Relaxed point defects in Ba3NaTaO6 (R-3c)

Each is one defect in a periodic cell, named by the atoms that it adds and removes. Nearby atoms may have rearranged, and its site needn't be the most stable one. Unless it was free, the lattice is the bulk crystal's, which may come from another functional.

One O vacancy (Ba18Na6O35Ta6, charge +2), loosely relaxed in r2SCAN:
65
Lattice="5.1481 -8.9168 0 -5.1481 -8.9168 0 0 0 -11.9377" pbc="T T T"
O -0.939 -13.201 -11.131
O 1.609 -11.98 -11.125
O -0.757 -10.338 -11.076
Ba 1.531 -14.736 -10.975
Ba -3.347 -11.839 -10.95
Na -0.037 -5.977 -10.961
Ba 1.691 -9.07 -10.935
O -0.623 -16.524 -10.709
O -0.456 -1.399 -10.7
Ta -0.032 -11.87 -9.919
O 0.981 -7.275 -9.154
O -1.658 -6.229 -9.17
O 0.6 -4.464 -9.171
Ba -1.798 -14.707 -8.936
Ba 3.338 -12.026 -8.942
Na 4.991 -8.93 -8.872
O 0.684 -13.34 -8.784
O -1.653 -11.752 -8.768
O 0.9 -10.519 -8.763
Ba -1.479 -8.942 -8.832
Ta -0.016 -5.948 -7.984
O -3.559 -9.083 -7.199
O -0.705 -16.345 -7.131
O 4.159 -10.247 -7.127
Ba -3.357 -6.118 -6.981
Ba 1.503 -2.981 -6.957
Na 0.011 -11.909 -6.939
Ba 1.81 -8.729 -6.922
O -0.657 -7.462 -6.796
O 1.602 -5.762 -6.823
O -1.007 -4.645 -6.835
Ta 5.138 -8.918 -5.967
O 0.956 -13.221 -5.132
O -1.631 -12.066 -5.134
O 0.666 -10.412 -5.149
Ba -1.533 -14.848 -4.987
Ba 3.334 -11.73 -4.981
Ba -1.812 -9.102 -4.996
Na -0.015 -5.947 -5.004
O 3.537 -8.749 -4.768
O -4.174 -7.602 -4.804
O 0.686 -1.485 -4.797
Ta 0.002 -11.898 -3.974
O -0.942 -7.28 -3.177
O 1.639 -6.099 -3.169
O -0.676 -4.451 -3.161
Na -5.083 -8.911 -3.068
Ba 1.491 -8.906 -3.057
Ba -3.336 -12.05 -3.007
Ba -3.335 -5.784 -3.007
O -0.665 -13.392 -2.777
O 1.631 -11.712 -2.788
O -0.967 -10.554 -2.799
Ta 0.014 -5.947 -2.018
O 3.475 -9.07 -1.201
Ba -1.765 -8.74 -1.06
O -4.315 -7.514 -1.067
Na -0.017 -11.848 -0.994
O -4.1 -10.205 -1.044
Ba 3.329 -6.043 -1.01
Ba -1.563 -3.051 -1.003
O 0.669 -7.447 -0.83
O -1.615 -5.749 -0.83
O 0.994 -4.64 -0.826
Ta 4.997 -8.941 -0.14

One Ba vacancy (Ba17Na6O36Ta6, charge -2), loosely relaxed in r2SCAN:
65
Lattice="5.1481 -8.9168 0 -5.1481 -8.9168 0 0 0 -11.9377" pbc="T T T"
O -0.917 -13.268 -11.153
O -0.606 -10.503 -11.207
O 1.671 -12.15 -11.147
Ba 1.545 -14.904 -10.896
Ba -3.274 -11.626 -10.87
Ba 1.729 -9.06 -10.899
O -3.579 -8.756 -10.859
Na 0.005 -5.923 -10.917
O 4.141 -7.617 -10.772
O -0.668 -1.511 -10.78
Ta 0.018 -11.882 -9.944
O 1.085 -7.174 -9.109
O -1.558 -5.946 -9.132
O 0.744 -4.39 -9.118
Na -5.028 -8.912 -8.956
Ba -1.77 -3.172 -8.975
Ba -1.765 -14.653 -8.938
O 0.744 -13.444 -8.788
O -1.557 -11.884 -8.778
O 1.081 -10.659 -8.801
Ta 0.017 -5.955 -7.967
O -0.674 -16.325 -7.131
O 4.142 -10.216 -7.138
O -3.579 -9.077 -7.053
Na 0.014 -11.904 -6.996
Ba 1.727 -8.774 -7.011
Ba -3.277 -6.209 -7.037
Ba 1.55 -2.926 -7.011
O 1.671 -5.685 -6.763
O -0.916 -4.563 -6.761
O -0.608 -7.33 -6.701
Ta 5.114 -8.915 -5.963
O 0.933 -13.231 -5.171
O -1.646 -12.045 -5.156
O 0.656 -10.409 -5.173
Ba -1.79 -9.072 -5.069
Ba -1.541 -14.864 -4.985
Ba 3.325 -11.734 -4.996
Na 0.031 -5.885 -4.978
O 3.449 -8.715 -4.786
O 0.586 -1.511 -4.758
O -4.221 -7.6 -4.749
Ta -0.017 -11.899 -3.992
O -0.689 -4.453 -3.162
O -0.976 -7.27 -3.149
O 1.61 -6.112 -3.15
Ba 1.78 -14.712 -2.989
Ba 1.49 -8.916 -2.984
Na 5.102 -8.916 -2.985
Ba 1.784 -3.12 -2.985
O -0.689 -13.38 -2.81
O 1.61 -11.724 -2.822
O -0.974 -10.562 -2.824
Ta -0.018 -5.935 -1.982
O 0.585 -16.321 -1.214
O -4.221 -10.233 -1.223
O 3.448 -9.118 -1.184
Na 0.028 -11.948 -0.995
Ba 3.326 -6.097 -0.977
Ba -1.544 -2.967 -0.985
Ba -1.788 -8.763 -0.906
O 0.656 -7.421 -0.797
O -1.647 -5.788 -0.816
O 0.93 -4.602 -0.801
Ta 5.114 -8.917 -0.01

One Ta vacancy (Ba18Na6O36Ta5, charge -5), loosely relaxed in r2SCAN:
65
Lattice="5.1481 -8.9168 0 -5.1481 -8.9168 0 0 0 -11.9377" pbc="T T T"
O -0.995 -13.171 -11.18
O 1.614 -12.112 -11.175
O -0.613 -10.381 -11.178
Ba 1.386 -15.069 -11.001
Ba -3.446 -11.495 -10.99
Ba 2.063 -9.111 -11.006
Na 0.001 -5.95 -10.858
O -3.148 -8.597 -10.521
O 3.868 -7.336 -10.524
O -0.726 -1.888 -10.527
Ta 0.001 -11.887 -10.071
Na 5.146 -8.914 -9.48
O 0.887 -7.294 -9.023
O -1.609 -6.036 -9.023
O 0.727 -4.503 -9.024
Ba -1.843 -14.572 -8.877
Ba 3.26 -12.142 -8.894
Ba -1.412 -8.943 -8.891
O 0.619 -13.399 -8.811
O -1.612 -11.662 -8.81
O 1.003 -10.599 -8.81
Ta 0.002 -5.944 -7.865
O -0.662 -16.311 -7.103
Na 0.004 -11.89 -7.068
O 4.159 -10.25 -7.104
O -3.501 -9.109 -7.103
Ba 1.862 -8.77 -7.032
Ba -3.384 -6.153 -7.043
Ba 1.518 -2.917 -7.046
O -0.7 -7.414 -6.652
O -0.926 -4.607 -6.65
O 1.619 -5.813 -6.647
Ta 5.147 -8.918 -5.971
O 0.923 -13.23 -5.293
O -1.622 -12.02 -5.295
O 0.7 -10.422 -5.292
Ba -1.526 -14.922 -4.899
Ba 3.387 -11.686 -4.901
Ba -1.859 -9.057 -4.909
Na -0.006 -5.945 -4.875
O 3.5 -8.728 -4.836
O -4.161 -7.586 -4.837
O 0.664 -1.523 -4.838
Ta -0.002 -11.891 -4.078
Ba 1.409 -8.886 -3.054
O -1.004 -7.235 -3.131
O 1.611 -6.171 -3.132
O -0.62 -4.436 -3.131
Ba 1.84 -3.266 -3.063
Ba -3.257 -5.692 -3.05
O -0.728 -13.332 -2.92
O 1.608 -11.798 -2.92
O -0.887 -10.541 -2.92
Na 0 -0.003 -2.457
Ta -0.002 -5.947 -1.871
O 0.723 -15.944 -1.415
O -3.866 -10.497 -1.418
O 3.145 -9.24 -1.421
Na -0.002 -11.886 -1.086
Ba -2.061 -8.721 -0.931
Ba 3.442 -6.337 -0.95
Ba -1.385 -2.769 -0.937
O 0.615 -7.453 -0.765
O -1.616 -5.725 -0.767
O 0.993 -4.662 -0.761

One interstitial O atom (Ba18Na6O37Ta6, charge -2), loosely relaxed in r2SCAN:
67
Lattice="5.1481 -8.9168 0 -5.1481 -8.9168 0 0 0 -11.9377" pbc="T T T"
O -0.864 -13.246 -11.12
O 1.708 -12.092 -11.138
O -0.639 -10.435 -11.053
Ba 1.554 -14.855 -10.955
O 4.302 -10.316 -10.994
Ba 1.79 -9.117 -10.961
Na -0.026 -6.031 -10.978
Ba -3.273 -11.723 -10.948
O -3.531 -8.643 -10.899
O 4.172 -7.559 -10.786
Ta 0.113 -11.952 -9.886
O 0.718 -4.736 -9.246
O 0.976 -7.44 -9.109
O -1.638 -6.301 -9.149
Na -5.133 -8.895 -8.956
Ba 3.341 -5.788 -8.951
Ba -1.469 -3.006 -9.007
O 1.028 -1.881 -8.956
Ba -1.797 -9.138 -8.899
O 0.762 -13.496 -8.792
O 1.119 -10.661 -8.755
O -1.43 -11.882 -8.666
Ta -0.014 -6.08 -8.019
O -0.696 -16.316 -7.121
O 4.077 -10.184 -6.991
Ba -3.32 -6.121 -6.955
Ba 1.484 -3.043 -6.955
Na 0.075 -11.914 -6.928
O -3.533 -8.911 -6.936
Ba 1.776 -8.776 -6.941
O -0.951 -4.676 -6.852
O -0.705 -7.531 -6.765
O 1.599 -5.895 -6.79
Ta 5.104 -8.881 -5.913
O 0.952 -13.185 -5.135
O -1.621 -12.003 -5.105
O 0.652 -10.381 -5.12
Ba -1.544 -14.836 -4.988
Ba 3.321 -11.738 -4.992
Na -0.001 -5.966 -5.026
Ba -1.842 -9.077 -4.931
O 3.468 -8.633 -4.722
O -4.282 -7.516 -4.689
O 0.611 -1.457 -4.723
Ta -0.015 -11.868 -3.947
O -0.992 -7.265 -3.178
O 1.606 -6.101 -3.192
O -0.68 -4.455 -3.228
Ba 1.779 -14.678 -2.976
Ba 1.516 -8.89 -2.994
Na 5.099 -8.834 -2.984
Ba 1.78 -3.104 -2.987
O -0.675 -13.364 -2.781
O 1.634 -11.696 -2.792
O -0.964 -10.567 -2.738
Ta -0.016 -5.926 -2.021
O 3.497 -8.949 -1.286
O 0.608 -16.241 -1.238
O -4.194 -10.172 -1.248
Ba -1.79 -8.743 -0.973
Ba 3.325 -6.084 -0.989
Ba -1.527 -2.949 -1.043
Na 0.007 -11.901 -0.941
O 0.904 -4.603 -0.862
O 0.646 -7.42 -0.837
O -1.637 -5.757 -0.846
Ta -0.022 -17.782 -0.059

One interstitial Ba atom (Ba19Na6O36Ta6, charge +2), loosely relaxed in r2SCAN:
67
Lattice="5.1481 -8.9168 0 -5.1481 -8.9168 0 0 0 -11.9377" pbc="T T T"
Ba -3.06 -11.88 -11.393
O -0.908 -13.262 -11.143
O 1.606 -12.062 -11.064
O -0.676 -10.432 -11.144
Ba 1.527 -14.791 -11.043
Na -0.011 -5.921 -10.963
Ba 1.827 -9.098 -10.946
O -0.779 -1.512 -10.853
O 4.184 -7.57 -10.781
O -3.581 -8.776 -10.672
Ta -0.046 -11.89 -9.925
O 0.906 -7.241 -9.153
O -1.676 -6.075 -9.105
Ba -1.388 -8.857 -8.982
Ba 3.205 -5.682 -8.952
O 0.65 -4.384 -9.039
Na 0.256 -16.739 -8.95
Ba 3.094 -12.211 -8.855
Ba 0.77 -1.645 -8.931
O -1.754 -11.712 -8.842
O 0.597 -13.406 -8.736
O 0.885 -10.581 -8.737
Ta -0.047 -5.953 -7.942
O -3.558 -8.929 -7.169
O -0.748 -16.315 -7.058
O 4.198 -10.277 -7.091
Na -0.05 -11.886 -6.907
Ba 1.812 -8.739 -6.932
O -0.701 -7.454 -6.799
Ba -3.325 -6.081 -6.828
O 1.593 -5.879 -6.74
O -0.967 -4.656 -6.704
Ba 1.514 -3.334 -6.48
Ta 5.126 -8.9 -5.918
O 0.992 -13.199 -5.097
O -1.592 -12.125 -5.087
O 0.649 -10.405 -5.111
Ba -1.812 -9.118 -4.975
Na -0.038 -6.059 -4.959
Ba -1.486 -14.916 -4.885
Ba 3.314 -11.707 -4.91
O 3.521 -8.79 -4.763
O 0.721 -1.47 -4.777
O -4.221 -7.592 -4.748
Ta 0.024 -11.895 -3.907
O -0.981 -7.295 -3.176
O 1.618 -6.152 -3.193
O -0.635 -4.46 -3.18
Na -5.117 -8.94 -2.97
Ba 1.517 -8.935 -2.969
Ba -3.325 -5.787 -2.968
Ba 1.82 -3.15 -2.965
O -0.981 -10.588 -2.756
O -0.645 -13.393 -2.744
O 1.639 -11.714 -2.746
Ta 0 -5.983 -2.025
O 0.713 -16.364 -1.153
O -4.183 -10.237 -1.178
O 3.534 -9.044 -1.196
Na 0.083 -11.893 -0.971
Ba -1.804 -8.72 -0.998
Ba 3.348 -6.187 -1.045
Ba -1.522 -2.998 -0.99
O 0.995 -4.687 -0.854
O 0.65 -7.463 -0.826
O -1.613 -5.763 -0.827
Ta 5.124 -8.913 -0.026

Na in place of one Ta atom (Ba18Na7O36Ta5, charge -4), relaxed in r2SCAN:
66
Lattice="5.1481 -8.9168 0 -5.1481 -8.9168 0 0 0 -11.9377" pbc="T T T"
Na 5.139 -8.916 -11.932
O -0.988 -13.179 -11.161
O 1.617 -12.099 -11.157
O -0.627 -10.386 -11.159
Ba 1.419 -15.016 -10.98
Ba -3.425 -11.556 -10.977
Ba 1.994 -9.098 -10.982
Na -0.001 -5.945 -10.89
O -3.244 -8.628 -10.559
O 3.945 -7.414 -10.563
O -0.704 -1.794 -10.563
Ta 0 -11.889 -10.035
O 0.903 -7.288 -9.052
O -1.614 -6.055 -9.051
Na 0.002 -0.004 -9.143
O 0.716 -4.493 -9.05
Ba -1.827 -14.623 -8.916
Ba 3.288 -12.115 -8.919
Ba -1.448 -8.939 -8.915
O 0.626 -13.398 -8.795
O -1.616 -11.676 -8.795
O 0.998 -10.597 -8.795
Ta 0.001 -5.945 -7.891
O -0.66 -16.326 -7.119
O 4.168 -10.241 -7.121
O -3.513 -9.103 -7.12
Na 0.002 -11.891 -7.038
Ba 1.835 -8.769 -7.009
Ba -3.372 -6.13 -7.015
Ba 1.528 -2.936 -7.014
O -0.685 -7.423 -6.682
O 1.621 -5.796 -6.681
O -0.939 -4.617 -6.681
Ta 0 -0.003 -5.969
O 0.939 -13.221 -5.258
O -1.621 -12.04 -5.259
O 0.686 -10.414 -5.256
Ba -1.529 -14.9 -4.927
Ba 3.372 -11.707 -4.927
Ba -1.836 -9.068 -4.933
Na -0.002 -5.947 -4.902
O 3.513 -8.733 -4.818
O -4.169 -7.597 -4.819
O 0.66 -1.512 -4.82
Ta -0.001 -11.891 -4.049
O -0.999 -7.241 -3.145
O 1.615 -6.162 -3.144
O -0.627 -4.439 -3.145
Ba 1.45 -8.901 -3.018
Ba -3.29 -5.724 -3.019
Ba 1.827 -3.215 -3.026
O -0.716 -13.344 -2.889
O 1.614 -11.783 -2.889
O -0.902 -10.549 -2.889
Na 0 -0.005 -2.789
Ta -0.002 -5.948 -1.905
O 0.703 -16.045 -1.373
O -3.944 -10.427 -1.375
O 3.245 -9.209 -1.376
Na 0 -11.888 -1.05
Ba -1.999 -8.741 -0.958
Ba 3.423 -6.279 -0.96
Ba -1.423 -2.819 -0.956
O 0.624 -7.449 -0.78
O -1.619 -5.738 -0.783
O 0.986 -4.657 -0.78

Ba in place of one Na atom (Ba19Na5O36Ta6, charge +1), relaxed in r2SCAN:
66
Lattice="5.1481 -8.9168 0 -5.1481 -8.9168 0 0 0 -11.9377" pbc="T T T"
O -0.975 -13.196 -11.125
O 1.622 -12.083 -11.126
O -0.641 -10.388 -11.124
Ba 1.534 -14.848 -10.998
Ba -3.325 -11.735 -10.999
Ba 1.799 -9.086 -10.998
O -3.488 -8.77 -10.896
O 4.195 -7.555 -10.897
Na 0.004 -5.945 -10.947
O -0.7 -1.512 -10.897
Ta 0.003 -11.89 -9.955
O 0.979 -7.271 -9.13
O -1.635 -6.128 -9.129
O 0.664 -4.433 -9.127
Ba -1.859 -14.61 -8.954
Ba -1.426 -8.918 -8.954
Ba 5.147 -8.916 -8.955
Ba -1.86 -3.227 -8.955
O 0.664 -13.4 -8.781
O -1.635 -11.707 -8.78
O 0.979 -10.563 -8.78
Ta 0.002 -5.946 -7.954
O -0.699 -16.323 -7.012
Na 0.003 -11.889 -6.962
O 4.196 -10.28 -7.012
O -3.489 -9.065 -7.013
Ba 1.8 -8.749 -6.912
Ba -3.325 -6.1 -6.91
Ba 1.534 -2.987 -6.91
O -0.641 -7.447 -6.785
O 1.622 -5.752 -6.783
O -0.975 -4.639 -6.784
Ta -5.145 -8.918 -5.781
O 0.965 -13.211 -5.158
O -1.624 -12.062 -5.157
O 0.666 -10.393 -5.156
Ba -1.775 -9.079 -4.952
Na 0.001 -5.945 -4.969
Ba -1.545 -14.835 -4.95
Ba 3.325 -11.756 -4.949
O 3.518 -8.748 -4.707
O -4.185 -7.589 -4.705
O 0.672 -1.499 -4.706
Ta 0.002 -11.89 -3.979
O -0.955 -7.262 -3.166
O 1.622 -6.117 -3.166
O -0.66 -4.456 -3.165
Na -5.145 -8.917 -2.985
Ba 1.501 -8.917 -2.986
Ba -3.321 -5.754 -2.986
Ba 1.827 -3.164 -2.985
O -0.659 -13.379 -2.806
O 1.621 -11.717 -2.805
O -0.955 -10.573 -2.805
Ta 0.003 -5.945 -1.992
O 0.673 -16.335 -1.264
O -4.184 -10.246 -1.265
O 3.519 -9.086 -1.265
Na 0.001 -11.889 -1.001
Ba -1.775 -8.757 -1.019
Ba 3.326 -6.079 -1.021
Ba -1.545 -3.001 -1.021
O 0.667 -7.441 -0.815
O -1.625 -5.773 -0.814
O 0.965 -4.623 -0.813
Ta -5.146 -8.917 -0.189

Ta in place of one Na atom (Ba18Na5O36Ta7, charge +4), relaxed in r2SCAN:
66
Lattice="5.1481 -8.9168 0 -5.1481 -8.9168 0 0 0 -11.9377" pbc="T T T"
O -0.972 -13.227 -11.128
O 1.622 -12.057 -11.131
O -0.687 -10.394 -11.13
Na -0.01 -5.948 -10.95
Ba 1.561 -14.788 -10.913
Ba -3.306 -11.805 -10.913
Ba 1.713 -9.083 -10.91
O -3.691 -8.814 -10.349
O 4.309 -7.7 -10.344
O -0.655 -1.33 -10.348
Ta -0.012 -11.892 -9.946
O 0.942 -7.267 -9.134
O -1.632 -6.117 -9.133
O 0.654 -4.46 -9.133
Ba 3.27 -12.163 -8.959
Ba -1.422 -8.922 -8.957
Ta 5.135 -8.921 -8.956
Ba 3.268 -5.678 -8.954
O 0.653 -13.38 -8.779
O -1.633 -11.723 -8.779
O 0.943 -10.574 -8.778
Ta -0.012 -5.948 -7.965
O -0.656 -16.511 -7.564
O 4.309 -10.142 -7.568
O -3.691 -9.027 -7.566
Na -0.009 -11.893 -6.961
Ba 1.713 -8.758 -7.002
Ba -3.306 -6.033 -6.999
Ba 1.561 -3.053 -6.999
O -0.688 -7.449 -6.784
O 1.622 -5.786 -6.781
O -0.972 -4.614 -6.782
Ta 5.137 -8.92 -5.96
O 0.956 -13.216 -5.131
O -1.638 -12.068 -5.135
O 0.652 -10.392 -5.132
Ba -1.574 -14.794 -4.99
Ba 3.28 -11.795 -4.992
Ba -1.743 -9.091 -4.992
O 3.523 -8.79 -4.978
O -4.241 -7.59 -4.974
Na -0.016 -5.949 -4.989
O 0.681 -1.469 -4.978
Ta -0.011 -11.892 -3.963
O -0.971 -7.294 -3.174
O 1.636 -6.105 -3.174
O -0.7 -4.442 -3.173
Ba 1.822 -14.659 -2.984
Ba 1.471 -8.919 -2.987
Na 5.138 -8.921 -2.99
Ba 1.823 -3.181 -2.988
O -0.701 -13.398 -2.801
O 1.635 -11.734 -2.799
O -0.97 -10.545 -2.799
Ta -0.012 -5.947 -2.01
O 0.681 -16.371 -0.996
Na -0.014 -11.893 -0.986
O -4.241 -10.25 -1.002
O 3.523 -9.051 -0.997
Ba -1.742 -8.749 -0.98
Ba 3.28 -6.048 -0.981
Ba -1.574 -3.047 -0.982
O 0.651 -7.448 -0.841
O -1.639 -5.772 -0.838
O 0.955 -4.625 -0.841
Ta 5.138 -8.92 -0.015

Ta in place of one Ba atom (Ba17Na6O36Ta7, charge +3), relaxed in r2SCAN:
66
Lattice="5.1481 -8.9168 0 -5.1481 -8.9168 0 0 0 -11.9377" pbc="T T T"
O 1.398 -11.796 -11.139
Ba 1.534 -14.856 -10.954
O -1.151 -12.813 -10.999
Na -0.014 -6.094 -11.038
Ba -3.513 -11.745 -10.875
Ba 1.813 -9.015 -10.93
O -0.778 -16.41 -10.763
O -0.707 -1.405 -10.76
O -0.725 -9.711 -10.463
O -3.304 -8.822 -10.364
Ta -0.036 -11.65 -9.812
O 1.201 -7.209 -9.271
O -1.702 -6.849 -9.333
O 0.418 -4.64 -9.188
Ba 3.336 -12.038 -8.959
Ta -1.937 -8.923 -8.975
Na 5.113 -8.934 -8.968
Ba 3.337 -5.827 -8.974
O 0.42 -13.226 -8.742
O 1.198 -10.657 -8.651
O -1.697 -11.02 -8.607
Ta -0.03 -6.216 -8.106
O -3.298 -9.042 -7.582
O -0.723 -8.133 -7.461
O -0.708 -16.461 -7.175
O -0.779 -1.454 -7.17
Ba -3.511 -6.123 -7.056
Ba 1.813 -8.853 -6.996
Ba 1.541 -2.999 -6.982
Na -0.017 -11.776 -6.883
O -1.149 -5.051 -6.928
O 1.406 -6.06 -6.792
Ta 5.079 -8.967 -5.938
O 0.942 -13.248 -5.157
O -1.632 -12.111 -5.145
O 0.694 -10.431 -5.107
Ba -1.765 -9.137 -5.106
Ba -1.568 -14.849 -4.97
Ba 3.278 -11.856 -5.017
Na -0.01 -5.884 -4.975
O -4.289 -10.4 -4.923
O -4.126 -7.645 -4.95
O 3.598 -8.883 -4.777
Ta 0.002 -11.921 -3.951
O -0.933 -7.271 -3.223
O 1.649 -6.086 -3.188
O -0.663 -4.428 -3.205
Ba -3.318 -12.027 -2.96
Na -5.007 -8.932 -2.995
Ba 1.494 -8.931 -2.997
Ba -3.316 -5.838 -3.035
O -0.662 -13.436 -2.785
O 1.648 -11.777 -2.805
O -0.935 -10.592 -2.77
Ta 0.002 -5.942 -2.038
O 3.599 -8.982 -1.216
O -4.289 -7.464 -1.074
Na -0.021 -11.974 -1.013
O -4.124 -10.219 -1.048
Ba 3.278 -6.012 -0.975
Ba -1.572 -3.013 -1.02
Ba -1.764 -8.726 -0.892
O 0.696 -7.432 -0.884
O -1.63 -5.751 -0.844
O 0.944 -4.616 -0.836
Ta 5.083 -8.898 -0.055
